Relaxed structures from a DFT study of C at the Σ5 (210)[001] symmetric tilt grain boundary in bcc Mo

They can include metastable forms and reference structures, such as a clean host or a free molecule. Learned potentials proposed many of the starting structures, and made any amorphous part.

A periodic cell (CMo146), relaxed in r2SCAN with the first 21 atoms held:
147
Lattice="12.6031 0 0 0 7.0453 0 0 0 26.1918" pbc="T T T"
Mo 9.452 1.679 0
Mo 4.401 1.765 0.131
Mo 6.965 1.769 0.29
Mo 2.405 4.184 1.033
Mo 5.536 4.225 1.046
Mo 8.645 4.182 1.039
Mo 11.814 4.15 1.012
Mo 0.781 6.439 1.406
Mo 10.29 6.401 1.434
Mo 7.126 6.347 1.508
Mo 3.927 6.376 1.476
Mo 11.779 6.347 24.684
Mo 2.375 6.376 24.716
Mo 5.52 6.439 24.786
Mo 8.614 6.401 24.758
Mo 0.765 4.225 25.146
Mo 3.897 4.184 25.158
Mo 7.091 4.15 25.18
Mo 10.26 4.182 25.152
Mo 11.94 1.769 25.902
Mo 1.901 1.765 26.061
Mo 11.813 1.41 2.281
Mo 2.426 1.397 2.368
Mo 8.663 1.378 2.447
Mo 5.529 1.372 2.478
Mo 0.811 3.511 3.025
Mo 10.242 3.512 3.038
Mo 3.974 3.518 3.062
Mo 7.094 3.501 3.073
Mo 2.375 5.648 3.697
Mo 5.526 5.634 3.733
Mo 8.686 5.635 3.718
Mo 11.836 5.652 3.666
Mo 0.799 0.677 4.406
Mo 3.939 0.675 4.436
Mo 10.273 0.671 4.416
Mo 7.106 0.665 4.452
Mo 2.37 2.813 5.134
Mo 11.83 2.812 5.113
Mo 5.523 2.808 5.184
Mo 8.683 2.803 5.164
Mo 0.8 4.915 5.816
Mo 3.946 4.912 5.836
Mo 7.105 4.881 5.807
Mo 10.259 4.906 5.82
Mo 2.369 7.027 6.533
Mo 8.703 7.021 6.541
Mo 11.828 7.027 6.514
Mo 5.502 7.022 6.55
Mo 0.796 2.085 7.24
Mo 3.937 2.078 7.262
Mo 7.101 2.059 7.271
Mo 10.261 2.076 7.252
Mo 2.37 4.191 7.923
Mo 11.828 4.191 7.911
Mo 5.505 4.144 7.968
Mo 8.698 4.144 7.956
Mo 7.099 6.191 8.458
Mo 0.795 6.333 8.637
Mo 10.245 6.323 8.646
Mo 3.953 6.324 8.657
Mo 2.384 1.373 9.38
Mo 11.809 1.373 9.369
Mo 5.562 1.323 9.484
Mo 8.636 1.328 9.477
Mo 0.79 3.505 10.012
Mo 3.919 3.494 10.043
Mo 10.273 3.495 10.036
Mo 7.098 3.519 10.06
C 7.097 7.044 10.31
Mo 2.372 5.645 10.636
Mo 11.816 5.651 10.632
Mo 5.518 5.651 10.783
Mo 8.685 5.656 10.763
Mo 0.8 0.697 11.59
Mo 3.981 0.684 11.703
Mo 10.211 0.687 11.685
Mo 11.838 2.846 12.062
Mo 2.342 2.865 12.066
Mo 5.476 2.959 12.092
Mo 8.714 2.953 12.089
Mo 7.085 0.703 12.182
Mo 0.761 5.287 12.797
Mo 10.837 5.347 13.036
Mo 3.271 5.389 13.064
Mo 8.339 5.355 13.349
Mo 5.763 5.36 13.386
Mo 0.784 2.927 14.118
Mo 3.962 2.93 14.158
Mo 7.08 2.948 14.178
Mo 10.202 2.918 14.16
Mo 2.321 0.676 14.539
Mo 11.834 0.662 14.531
Mo 5.475 0.796 14.64
Mo 8.68 0.788 14.637
Mo 0.779 5.664 15.367
Mo 3.949 5.706 15.539
Mo 10.198 5.701 15.516
Mo 7.077 5.738 15.628
Mo 2.361 3.566 16.148
Mo 11.793 3.564 16.143
Mo 5.513 3.582 16.211
Mo 8.634 3.581 16.205
Mo 0.773 1.417 16.768
Mo 3.918 1.44 16.836
Mo 10.231 1.436 16.828
Mo 7.074 1.458 16.862
Mo 2.341 6.397 17.528
Mo 11.809 6.395 17.518
Mo 5.493 6.403 17.586
Mo 8.657 6.403 17.579
Mo 0.775 4.253 18.217
Mo 3.923 4.26 18.274
Mo 7.074 4.259 18.318
Mo 10.229 4.26 18.258
Mo 2.347 2.15 18.929
Mo 11.8 2.147 18.923
Mo 5.494 2.146 18.975
Mo 8.649 2.146 18.968
Mo 0.775 0.033 19.615
Mo 3.921 0.036 19.668
Mo 7.07 0.038 19.7
Mo 10.224 0.034 19.651
Mo 11.803 4.972 20.341
Mo 2.348 4.973 20.354
Mo 5.497 4.968 20.394
Mo 8.65 4.968 20.384
Mo 0.771 2.862 21.004
Mo 10.223 2.861 21.033
Mo 3.918 2.861 21.059
Mo 7.068 2.859 21.096
Mo 2.35 0.721 21.749
Mo 11.8 0.718 21.733
Mo 5.496 0.718 21.798
Mo 8.637 0.715 21.782
Mo 0.773 5.675 22.454
Mo 3.921 5.683 22.501
Mo 7.069 5.687 22.539
Mo 10.223 5.676 22.48
Mo 11.814 3.543 23.106
Mo 2.328 3.551 23.125
Mo 5.489 3.542 23.168
Mo 8.664 3.542 23.155
Mo 0.767 1.398 23.713
Mo 10.242 1.408 23.743
Mo 3.869 1.419 23.823
Mo 7.079 1.431 23.922

A periodic cell (CMo146), relaxed in r2SCAN with the first 21 atoms held:
147
Lattice="12.6031 0 0 0 7.0453 0 0 0 26.1918" pbc="T T T"
Mo 9.452 1.679 0
Mo 4.401 1.765 0.131
Mo 6.965 1.769 0.29
Mo 2.405 4.184 1.033
Mo 5.536 4.225 1.046
Mo 8.645 4.182 1.039
Mo 11.814 4.15 1.012
Mo 0.781 6.439 1.406
Mo 10.29 6.401 1.434
Mo 7.126 6.347 1.508
Mo 3.927 6.376 1.476
Mo 11.779 6.347 24.684
Mo 2.375 6.376 24.716
Mo 5.52 6.439 24.786
Mo 8.614 6.401 24.758
Mo 0.765 4.225 25.146
Mo 3.897 4.184 25.158
Mo 7.091 4.15 25.18
Mo 10.26 4.182 25.152
Mo 11.94 1.769 25.902
Mo 1.901 1.765 26.061
Mo 11.817 1.423 2.278
Mo 2.43 1.412 2.367
Mo 5.533 1.393 2.481
Mo 8.661 1.398 2.45
Mo 0.812 3.529 3.026
Mo 10.242 3.533 3.041
Mo 3.976 3.54 3.065
Mo 7.096 3.536 3.086
Mo 2.38 5.672 3.694
Mo 5.531 5.667 3.738
Mo 8.686 5.667 3.723
Mo 11.836 5.673 3.661
Mo 0.802 0.7 4.402
Mo 3.948 0.706 4.441
Mo 10.267 0.701 4.421
Mo 7.108 0.711 4.463
Mo 2.377 2.842 5.131
Mo 11.83 2.84 5.108
Mo 5.529 2.848 5.184
Mo 8.682 2.843 5.165
Mo 0.803 4.943 5.811
Mo 10.263 4.947 5.816
Mo 3.948 4.955 5.833
Mo 7.107 4.97 5.846
Mo 2.379 0.01 6.529
Mo 11.828 0.009 6.507
Mo 5.527 0.025 6.585
Mo 8.687 0.023 6.572
Mo 0.801 2.111 7.229
Mo 10.259 2.116 7.243
Mo 3.947 2.12 7.256
Mo 7.104 2.154 7.263
Mo 2.371 4.219 7.915
Mo 5.503 4.239 7.941
Mo 8.711 4.237 7.928
Mo 11.839 4.219 7.9
Mo 0.801 6.358 8.627
Mo 3.955 6.359 8.664
Mo 7.104 6.395 8.658
Mo 10.254 6.357 8.652
Mo 2.387 1.396 9.368
Mo 11.817 1.394 9.354
Mo 5.566 1.38 9.471
Mo 8.637 1.38 9.458
Mo 7.109 3.766 9.935
Mo 0.793 3.52 10.004
Mo 3.925 3.528 10.04
Mo 10.278 3.526 10.025
Mo 2.36 5.654 10.635
Mo 11.841 5.657 10.624
Mo 5.468 5.629 10.816
Mo 8.759 5.642 10.786
C 7.102 1.929 10.878
Mo 0.815 0.7 11.583
Mo 3.957 0.639 11.677
Mo 10.266 0.648 11.653
Mo 5.518 2.839 12.043
Mo 8.688 2.813 12.037
Mo 7.088 0.327 12.063
Mo 11.836 2.823 12.051
Mo 2.347 2.85 12.055
Mo 0.737 5.278 12.792
Mo 10.811 5.251 13.028
Mo 3.237 5.322 13.078
Mo 8.322 5.139 13.345
Mo 5.714 5.166 13.408
Mo 3.955 2.838 14.146
Mo 10.203 2.822 14.149
Mo 0.784 2.899 14.111
Mo 7.071 2.769 14.179
Mo 2.313 0.626 14.528
Mo 11.83 0.608 14.512
Mo 5.462 0.675 14.599
Mo 8.68 0.659 14.592
Mo 0.773 5.613 15.366
Mo 3.939 5.633 15.543
Mo 10.188 5.624 15.502
Mo 7.071 5.643 15.596
Mo 2.358 3.506 16.139
Mo 11.787 3.504 16.132
Mo 5.509 3.49 16.193
Mo 8.625 3.489 16.182
Mo 0.767 1.367 16.758
Mo 3.915 1.372 16.831
Mo 10.224 1.366 16.818
Mo 7.069 1.367 16.859
Mo 2.336 6.342 17.523
Mo 11.803 6.339 17.509
Mo 5.492 6.333 17.57
Mo 8.651 6.333 17.56
Mo 0.771 4.204 18.209
Mo 10.222 4.201 18.248
Mo 3.92 4.202 18.271
Mo 7.07 4.194 18.305
Mo 2.344 2.102 18.923
Mo 11.796 2.099 18.914
Mo 5.492 2.09 18.967
Mo 8.645 2.09 18.957
Mo 0.771 7.036 19.609
Mo 10.22 7.032 19.642
Mo 3.918 7.034 19.662
Mo 7.068 7.031 19.693
Mo 2.345 4.933 20.349
Mo 11.799 4.931 20.334
Mo 5.496 4.924 20.387
Mo 8.647 4.924 20.376
Mo 0.769 2.827 21
Mo 10.221 2.823 21.028
Mo 3.916 2.822 21.057
Mo 7.067 2.82 21.091
Mo 2.349 0.69 21.746
Mo 11.798 0.688 21.729
Mo 5.495 0.685 21.793
Mo 8.636 0.683 21.775
Mo 0.771 5.649 22.449
Mo 10.221 5.649 22.473
Mo 3.919 5.657 22.495
Mo 7.068 5.66 22.535
Mo 2.327 3.53 23.125
Mo 11.812 3.522 23.105
Mo 5.489 3.52 23.169
Mo 8.663 3.521 23.155
Mo 0.767 1.38 23.712
Mo 10.24 1.39 23.742
Mo 3.869 1.402 23.823
Mo 7.08 1.417 23.92

A periodic cell (CMo146), relaxed in r2SCAN with the first 21 atoms held:
147
Lattice="12.6031 0 0 0 7.0453 0 0 0 26.1918" pbc="T T T"
Mo 9.452 1.679 0
Mo 4.401 1.765 0.131
Mo 6.965 1.769 0.29
Mo 2.405 4.184 1.033
Mo 5.536 4.225 1.046
Mo 8.645 4.182 1.039
Mo 11.814 4.15 1.012
Mo 0.781 6.439 1.406
Mo 10.29 6.401 1.434
Mo 7.126 6.347 1.508
Mo 3.927 6.376 1.476
Mo 11.779 6.347 24.684
Mo 2.375 6.376 24.716
Mo 5.52 6.439 24.786
Mo 8.614 6.401 24.758
Mo 0.765 4.225 25.146
Mo 3.897 4.184 25.158
Mo 7.091 4.15 25.18
Mo 10.26 4.182 25.152
Mo 11.94 1.769 25.902
Mo 1.901 1.765 26.061
Mo 11.824 1.424 2.276
Mo 2.43 1.414 2.369
Mo 8.663 1.398 2.45
Mo 5.53 1.393 2.48
Mo 0.814 3.534 3.03
Mo 10.244 3.53 3.039
Mo 3.974 3.544 3.069
Mo 7.093 3.533 3.083
Mo 2.376 5.679 3.701
Mo 5.526 5.669 3.739
Mo 8.683 5.662 3.714
Mo 11.837 5.676 3.663
Mo 0.801 0.706 4.404
Mo 3.943 0.715 4.447
Mo 10.268 0.697 4.419
Mo 7.104 0.706 4.457
Mo 2.373 2.847 5.138
Mo 11.831 2.841 5.109
Mo 5.522 2.849 5.184
Mo 8.679 2.843 5.158
Mo 10.257 4.944 5.82
Mo 0.797 4.95 5.809
Mo 3.946 4.972 5.835
Mo 7.105 4.957 5.843
Mo 8.677 0.01 6.543
Mo 11.837 0.011 6.51
Mo 2.369 0.026 6.556
Mo 5.52 0.028 6.584
Mo 0.796 2.12 7.237
Mo 10.255 2.112 7.236
Mo 7.101 2.12 7.263
Mo 3.941 2.158 7.257
Mo 2.344 4.24 7.918
Mo 5.549 4.242 7.939
Mo 8.683 4.222 7.926
Mo 11.822 4.219 7.902
Mo 0.798 6.36 8.646
Mo 10.25 6.36 8.633
Mo 3.944 6.397 8.651
Mo 7.094 6.362 8.67
Mo 8.659 1.398 9.373
Mo 11.836 1.397 9.357
Mo 2.409 1.382 9.452
Mo 5.476 1.382 9.47
Mo 3.937 3.769 9.929
Mo 0.765 3.53 10.023
Mo 7.118 3.53 10.042
Mo 10.245 3.523 10.008
Mo 8.686 5.659 10.641
Mo 11.811 5.658 10.623
Mo 2.296 5.642 10.786
Mo 5.586 5.637 10.809
C 3.941 1.935 10.876
Mo 10.245 0.701 11.588
Mo 7.09 0.643 11.676
Mo 0.787 0.653 11.655
Mo 2.353 2.832 12.033
Mo 5.523 2.834 12.042
Mo 3.939 0.331 12.058
Mo 8.686 2.836 12.058
Mo 11.801 2.84 12.054
Mo 10.264 5.277 12.795
Mo 0.178 5.301 13.037
Mo 7.751 5.284 13.07
Mo 2.656 5.152 13.363
Mo 5.269 5.166 13.39
Mo 0.812 2.837 14.141
Mo 10.233 2.899 14.115
Mo 3.94 2.775 14.176
Mo 7.059 2.831 14.153
Mo 8.692 0.622 14.531
Mo 11.777 0.618 14.516
Mo 2.321 0.669 14.58
Mo 5.542 0.673 14.601
Mo 10.228 5.613 15.369
Mo 0.809 5.631 15.512
Mo 7.063 5.631 15.535
Mo 3.937 5.645 15.594
Mo 8.643 3.503 16.148
Mo 11.817 3.508 16.132
Mo 2.374 3.494 16.176
Mo 5.491 3.492 16.192
Mo 0.772 1.373 16.81
Mo 7.088 1.369 16.837
Mo 10.228 1.365 16.764
Mo 3.932 1.37 16.852
Mo 8.663 6.339 17.53
Mo 11.796 6.343 17.512
Mo 2.349 6.338 17.552
Mo 5.513 6.335 17.57
Mo 0.777 4.203 18.244
Mo 10.229 4.206 18.216
Mo 3.934 4.196 18.296
Mo 7.084 4.202 18.277
Mo 2.352 2.093 18.947
Mo 8.652 2.1 18.933
Mo 11.798 2.102 18.913
Mo 5.51 2.092 18.967
Mo 0.772 7.035 19.633
Mo 10.221 7.035 19.618
Mo 3.935 7.032 19.676
Mo 7.083 7.035 19.678
Mo 11.798 4.934 20.335
Mo 2.353 4.931 20.362
Mo 5.509 4.925 20.388
Mo 8.653 4.928 20.362
Mo 0.769 2.825 21.012
Mo 10.222 2.827 21.017
Mo 3.927 2.822 21.068
Mo 7.078 2.823 21.079
Mo 11.796 0.689 21.729
Mo 2.356 0.686 21.757
Mo 5.506 0.686 21.793
Mo 8.643 0.688 21.764
Mo 0.773 5.648 22.457
Mo 3.929 5.655 22.504
Mo 7.077 5.664 22.526
Mo 10.223 5.652 22.465
Mo 2.329 3.527 23.132
Mo 8.667 3.525 23.145
Mo 11.812 3.523 23.105
Mo 5.495 3.52 23.169
Mo 0.768 1.381 23.714
Mo 10.241 1.39 23.741
Mo 3.874 1.401 23.828
Mo 7.087 1.418 23.916

A periodic cell (CMo146), relaxed in r2SCAN with the first 21 atoms held:
147
Lattice="12.6031 0 0 0 7.0453 0 0 0 26.1918" pbc="T T T"
Mo 9.452 1.679 0
Mo 4.401 1.765 0.131
Mo 6.965 1.769 0.29
Mo 2.405 4.184 1.033
Mo 5.536 4.225 1.046
Mo 8.645 4.182 1.039
Mo 11.814 4.15 1.012
Mo 0.781 6.439 1.406
Mo 10.29 6.401 1.434
Mo 7.126 6.347 1.508
Mo 3.927 6.376 1.476
Mo 11.779 6.347 24.684
Mo 2.375 6.376 24.716
Mo 5.52 6.439 24.786
Mo 8.614 6.401 24.758
Mo 0.765 4.225 25.146
Mo 3.897 4.184 25.158
Mo 7.091 4.15 25.18
Mo 10.26 4.182 25.152
Mo 11.94 1.769 25.902
Mo 1.901 1.765 26.061
Mo 11.824 1.418 2.276
Mo 2.427 1.404 2.369
Mo 8.665 1.389 2.445
Mo 5.53 1.383 2.479
Mo 0.816 3.525 3.033
Mo 10.247 3.522 3.036
Mo 3.974 3.532 3.07
Mo 7.095 3.522 3.079
Mo 8.688 5.648 3.709
Mo 2.38 5.662 3.706
Mo 5.527 5.65 3.736
Mo 11.843 5.664 3.664
Mo 0.807 0.691 4.41
Mo 3.945 0.693 4.448
Mo 10.274 0.684 4.414
Mo 7.107 0.687 4.452
Mo 2.378 2.828 5.148
Mo 11.84 2.823 5.112
Mo 5.523 2.829 5.183
Mo 8.685 2.824 5.15
Mo 0.809 4.928 5.82
Mo 3.948 4.935 5.846
Mo 7.104 4.934 5.842
Mo 10.266 4.927 5.812
Mo 8.689 7.033 6.531
Mo 11.845 7.037 6.511
Mo 2.375 7.038 6.557
Mo 5.519 7.037 6.562
Mo 0.806 2.101 7.25
Mo 10.266 2.093 7.23
Mo 3.945 2.104 7.273
Mo 7.101 2.095 7.253
Mo 8.686 4.199 7.909
Mo 11.84 4.203 7.908
Mo 2.378 4.207 7.962
Mo 5.526 4.205 7.955
Mo 7.096 6.341 8.649
Mo 10.263 6.339 8.627
Mo 0.813 6.342 8.652
Mo 3.944 6.343 8.677
Mo 8.68 1.373 9.348
Mo 2.376 1.367 9.417
Mo 5.519 1.373 9.386
Mo 11.84 1.374 9.352
Mo 0.786 3.505 10.036
Mo 7.121 3.496 10.023
Mo 10.241 3.496 10
Mo 3.957 3.508 10.057
Mo 8.683 5.649 10.607
Mo 11.82 5.635 10.636
Mo 5.563 5.63 10.703
Mo 2.369 5.616 10.81
Mo 7.063 0.666 11.616
Mo 10.288 0.682 11.596
Mo 0.832 0.639 11.651
Mo 3.917 0.612 11.676
Mo 5.545 2.835 12.05
Mo 8.685 2.776 12.017
Mo 11.794 2.844 12.043
Mo 2.357 2.903 12.073
Mo 10.07 5.184 12.776
Mo 7.459 5.133 12.867
Mo 12.548 5.336 13.093
Mo 4.974 5.276 13.184
Mo 2.439 5.282 13.386
Mo 8.66 0.336 14.13
Mo 3.916 2.832 14.137
Mo 0.798 2.859 14.129
Mo 7.06 2.816 14.163
Mo 10.226 2.851 14.151
Mo 11.783 0.641 14.508
Mo 5.482 0.658 14.546
Mo 2.327 0.703 14.591
C 8.646 1.936 15.32
Mo 10.271 5.632 15.373
Mo 6.997 5.651 15.422
Mo 0.786 5.66 15.541
Mo 3.913 5.661 15.57
Mo 11.817 3.534 16.147
Mo 2.352 3.526 16.175
Mo 5.471 3.532 16.173
Mo 8.633 3.768 16.271
Mo 10.176 1.383 16.724
Mo 0.753 1.401 16.807
Mo 3.935 1.4 16.831
Mo 7.116 1.383 16.75
Mo 2.345 6.365 17.549
Mo 5.502 6.362 17.547
Mo 11.79 6.365 17.521
Mo 8.644 6.396 17.554
Mo 0.774 4.225 18.254
Mo 3.92 4.222 18.283
Mo 7.044 4.242 18.287
Mo 10.243 4.244 18.259
Mo 2.348 2.116 18.945
Mo 11.794 2.124 18.927
Mo 8.64 2.157 18.945
Mo 5.498 2.121 18.956
Mo 0.764 0.015 19.637
Mo 10.212 0.029 19.616
Mo 3.934 0.012 19.666
Mo 7.07 0.028 19.656
Mo 11.797 4.959 20.347
Mo 2.348 4.953 20.357
Mo 5.496 4.951 20.385
Mo 8.641 4.968 20.372
Mo 0.767 2.848 21.016
Mo 10.213 2.849 21.024
Mo 3.924 2.843 21.061
Mo 7.069 2.847 21.076
Mo 11.793 0.707 21.734
Mo 2.354 0.703 21.754
Mo 5.5 0.708 21.787
Mo 8.635 0.714 21.764
Mo 0.771 5.665 22.462
Mo 3.927 5.672 22.499
Mo 7.069 5.684 22.522
Mo 10.216 5.672 22.468
Mo 2.329 3.538 23.129
Mo 8.661 3.54 23.144
Mo 11.809 3.535 23.107
Mo 5.492 3.535 23.163
Mo 0.767 1.393 23.713
Mo 10.238 1.403 23.741
Mo 3.875 1.411 23.825
Mo 7.086 1.428 23.916

A periodic cell (CMo146), relaxed in r2SCAN with the first 21 atoms held:
147
Lattice="12.6031 0 0 0 7.0453 0 0 0 26.1918" pbc="T T T"
Mo 9.452 1.679 0
Mo 4.401 1.765 0.131
Mo 6.965 1.769 0.29
Mo 2.405 4.184 1.033
Mo 5.536 4.225 1.046
Mo 8.645 4.182 1.039
Mo 11.814 4.15 1.012
Mo 0.781 6.439 1.406
Mo 10.29 6.401 1.434
Mo 7.126 6.347 1.508
Mo 3.927 6.376 1.476
Mo 11.779 6.347 24.684
Mo 2.375 6.376 24.716
Mo 5.52 6.439 24.786
Mo 8.614 6.401 24.758
Mo 0.765 4.225 25.146
Mo 3.897 4.184 25.158
Mo 7.091 4.15 25.18
Mo 10.26 4.182 25.152
Mo 11.94 1.769 25.902
Mo 1.901 1.765 26.061
Mo 11.821 1.429 2.271
Mo 2.429 1.42 2.366
Mo 8.663 1.404 2.448
Mo 5.531 1.4 2.481
Mo 0.813 3.542 3.026
Mo 10.243 3.54 3.037
Mo 7.095 3.544 3.085
Mo 3.975 3.552 3.067
Mo 2.379 5.684 3.692
Mo 5.529 5.677 3.735
Mo 8.684 5.673 3.713
Mo 11.836 5.684 3.654
Mo 0.802 0.716 4.397
Mo 3.947 0.722 4.44
Mo 10.266 0.711 4.415
Mo 7.105 0.719 4.456
Mo 2.376 2.858 5.131
Mo 11.83 2.853 5.101
Mo 5.526 2.866 5.188
Mo 8.68 2.857 5.158
Mo 0.803 4.964 5.801
Mo 3.95 4.979 5.835
Mo 7.104 4.979 5.847
Mo 10.256 4.962 5.809
Mo 2.374 0.036 6.528
Mo 8.681 0.035 6.545
Mo 11.831 0.028 6.501
Mo 5.524 0.046 6.577
Mo 0.798 2.137 7.222
Mo 10.256 2.134 7.232
Mo 3.945 2.153 7.247
Mo 7.102 2.152 7.256
Mo 11.83 4.242 7.888
Mo 2.364 4.257 7.906
Mo 8.69 4.256 7.92
Mo 5.526 4.281 7.954
Mo 0.797 6.385 8.622
Mo 10.253 6.383 8.63
Mo 3.948 6.419 8.663
Mo 7.101 6.421 8.671
Mo 11.825 1.422 9.346
Mo 2.369 1.427 9.368
Mo 8.678 1.426 9.379
Mo 5.523 1.469 9.426
Mo 0.768 3.545 10.002
Mo 10.275 3.544 10.01
Mo 3.899 3.584 9.978
Mo 7.143 3.586 9.985
Mo 2.328 5.681 10.646
Mo 11.824 5.692 10.608
Mo 8.724 5.68 10.662
Mo 5.523 5.744 10.794
Mo 0.845 0.706 11.586
Mo 10.196 0.701 11.596
Mo 4.025 0.677 11.759
Mo 7.012 0.673 11.765
Mo 5.516 3.248 11.93
Mo 2.327 2.928 12.04
Mo 8.71 2.924 12.047
Mo 11.822 2.835 12.051
Mo 0.527 5.294 12.855
Mo 10.547 5.279 12.884
C 5.516 1.533 13.038
Mo 3.015 5.341 13.127
Mo 8.05 5.335 13.143
Mo 5.527 5.324 13.447
Mo 3.986 2.78 14.093
Mo 7.038 2.777 14.097
Mo 0.819 2.861 14.111
Mo 10.197 2.852 14.12
Mo 11.811 0.577 14.499
Mo 2.31 0.632 14.572
Mo 8.703 0.634 14.587
Mo 5.506 0.522 14.809
Mo 0.81 5.598 15.41
Mo 10.191 5.597 15.428
Mo 3.914 5.571 15.601
Mo 7.099 5.57 15.61
Mo 2.369 3.475 16.149
Mo 11.803 3.489 16.122
Mo 5.504 3.467 16.204
Mo 8.637 3.47 16.162
Mo 10.23 1.349 16.783
Mo 0.769 1.351 16.769
Mo 7.093 1.349 16.862
Mo 3.911 1.352 16.855
Mo 2.335 6.317 17.545
Mo 11.803 6.32 17.5
Mo 5.503 6.288 17.623
Mo 8.667 6.312 17.558
Mo 0.771 4.181 18.219
Mo 10.231 4.181 18.23
Mo 3.926 4.172 18.298
Mo 7.08 4.168 18.311
Mo 2.345 2.077 18.939
Mo 11.799 2.084 18.91
Mo 5.502 2.067 18.978
Mo 8.653 2.073 18.952
Mo 0.769 7.021 19.617
Mo 10.225 7.02 19.629
Mo 3.922 7.013 19.681
Mo 7.08 7.012 19.698
Mo 11.8 4.917 20.33
Mo 2.347 4.915 20.358
Mo 5.503 4.898 20.404
Mo 8.654 4.909 20.374
Mo 0.768 2.812 21.004
Mo 10.223 2.811 21.023
Mo 3.92 2.806 21.071
Mo 7.074 2.803 21.096
Mo 11.798 0.675 21.728
Mo 2.351 0.673 21.756
Mo 5.501 0.668 21.8
Mo 8.642 0.67 21.776
Mo 0.77 5.639 22.453
Mo 3.922 5.645 22.505
Mo 10.224 5.641 22.471
Mo 7.074 5.651 22.538
Mo 2.326 3.519 23.131
Mo 11.813 3.515 23.105
Mo 5.491 3.506 23.177
Mo 8.667 3.514 23.154
Mo 0.766 1.375 23.713
Mo 10.242 1.385 23.742
Mo 3.87 1.395 23.829
Mo 7.084 1.411 23.922

A periodic cell (CMo146), relaxed in r2SCAN with the first 21 atoms held:
147
Lattice="12.6031 0 0 0 7.0453 0 0 0 26.1918" pbc="T T T"
Mo 9.452 1.679 0
Mo 4.401 1.765 0.131
Mo 6.965 1.769 0.29
Mo 2.405 4.184 1.033
Mo 5.536 4.225 1.046
Mo 8.645 4.182 1.039
Mo 11.814 4.15 1.012
Mo 0.781 6.439 1.406
Mo 10.29 6.401 1.434
Mo 7.126 6.347 1.508
Mo 3.927 6.376 1.476
Mo 11.779 6.347 24.684
Mo 2.375 6.376 24.716
Mo 5.52 6.439 24.786
Mo 8.614 6.401 24.758
Mo 0.765 4.225 25.146
Mo 3.897 4.184 25.158
Mo 7.091 4.15 25.18
Mo 10.26 4.182 25.152
Mo 11.94 1.769 25.902
Mo 1.901 1.765 26.061
Mo 11.813 1.432 2.276
Mo 2.423 1.418 2.362
Mo 5.53 1.4 2.477
Mo 8.661 1.407 2.451
Mo 0.807 3.542 3.025
Mo 10.24 3.546 3.045
Mo 3.972 3.549 3.061
Mo 7.093 3.546 3.085
Mo 2.371 5.682 3.684
Mo 5.526 5.676 3.728
Mo 8.681 5.678 3.72
Mo 11.828 5.688 3.66
Mo 0.793 0.717 4.397
Mo 3.941 0.718 4.434
Mo 10.259 0.719 4.421
Mo 7.104 0.721 4.456
Mo 2.367 2.857 5.122
Mo 11.822 2.859 5.108
Mo 5.522 2.864 5.176
Mo 8.676 2.863 5.171
Mo 0.791 4.966 5.8
Mo 3.945 4.972 5.825
Mo 7.1 4.981 5.847
Mo 10.251 4.975 5.819
Mo 2.362 0.032 6.518
Mo 11.818 0.04 6.508
Mo 5.521 0.039 6.557
Mo 8.678 0.045 6.568
Mo 0.789 2.139 7.222
Mo 3.937 2.141 7.243
Mo 10.247 2.154 7.237
Mo 7.095 2.154 7.256
Mo 2.363 4.246 7.897
Mo 5.508 4.261 7.931
Mo 8.672 4.282 7.945
Mo 11.828 4.26 7.893
Mo 0.787 6.388 8.621
Mo 3.939 6.391 8.642
Mo 7.091 6.423 8.674
Mo 10.242 6.421 8.651
Mo 2.358 1.426 9.354
Mo 5.511 1.429 9.389
Mo 11.816 1.432 9.359
Mo 8.667 1.471 9.418
Mo 3.907 3.548 10.018
Mo 0.807 3.55 10.001
Mo 7.045 3.588 9.985
Mo 10.286 3.587 9.969
Mo 2.361 5.695 10.611
Mo 11.849 5.69 10.635
Mo 5.459 5.678 10.677
Mo 8.671 5.749 10.786
Mo 0.73 0.718 11.582
Mo 3.987 0.699 11.608
Mo 10.15 0.69 11.747
Mo 7.161 0.676 11.769
Mo 8.67 3.256 11.927
Mo 5.47 2.935 12.049
Mo 11.849 2.931 12.04
Mo 2.356 2.843 12.053
Mo 1.001 5.293 12.829
Mo 3.581 5.299 12.919
C 8.66 1.54 13.035
Mo 11.12 5.358 13.107
Mo 6.079 5.338 13.169
Mo 8.613 5.33 13.441
Mo 7.134 2.781 14.096
Mo 10.187 2.79 14.09
Mo 0.758 2.868 14.11
Mo 3.98 2.859 14.123
Mo 2.358 0.583 14.505
Mo 5.474 0.647 14.593
Mo 11.868 0.631 14.565
Mo 8.676 0.523 14.801
Mo 0.778 5.598 15.392
Mo 3.989 5.606 15.453
Mo 7.071 5.575 15.616
Mo 10.258 5.572 15.591
Mo 2.371 3.492 16.127
Mo 11.804 3.479 16.144
Mo 5.532 3.472 16.17
Mo 8.659 3.472 16.199
Mo 0.796 1.352 16.765
Mo 3.937 1.354 16.796
Mo 10.256 1.355 16.843
Mo 7.071 1.355 16.863
Mo 2.366 6.323 17.509
Mo 11.833 6.321 17.537
Mo 5.499 6.316 17.566
Mo 8.662 6.293 17.616
Mo 0.795 4.186 18.215
Mo 3.935 4.184 18.247
Mo 7.082 4.172 18.313
Mo 10.24 4.174 18.284
Mo 2.362 2.088 18.917
Mo 11.817 2.08 18.932
Mo 5.503 2.076 18.96
Mo 8.656 2.07 18.97
Mo 0.793 7.024 19.615
Mo 3.932 7.024 19.648
Mo 7.072 7.015 19.7
Mo 10.236 7.015 19.662
Mo 2.362 4.92 20.343
Mo 11.816 4.918 20.345
Mo 5.503 4.91 20.385
Mo 8.655 4.903 20.394
Mo 0.784 2.816 21.002
Mo 3.927 2.812 21.05
Mo 10.23 2.808 21.045
Mo 7.073 2.806 21.096
Mo 2.361 0.679 21.743
Mo 11.808 0.674 21.739
Mo 5.501 0.674 21.792
Mo 8.641 0.668 21.784
Mo 0.783 5.641 22.453
Mo 3.926 5.65 22.491
Mo 10.229 5.639 22.483
Mo 7.072 5.652 22.538
Mo 2.333 3.524 23.125
Mo 11.819 3.514 23.111
Mo 5.49 3.513 23.169
Mo 8.666 3.51 23.162
Mo 0.774 1.377 23.712
Mo 10.245 1.384 23.748
Mo 3.874 1.398 23.823
Mo 7.082 1.411 23.922
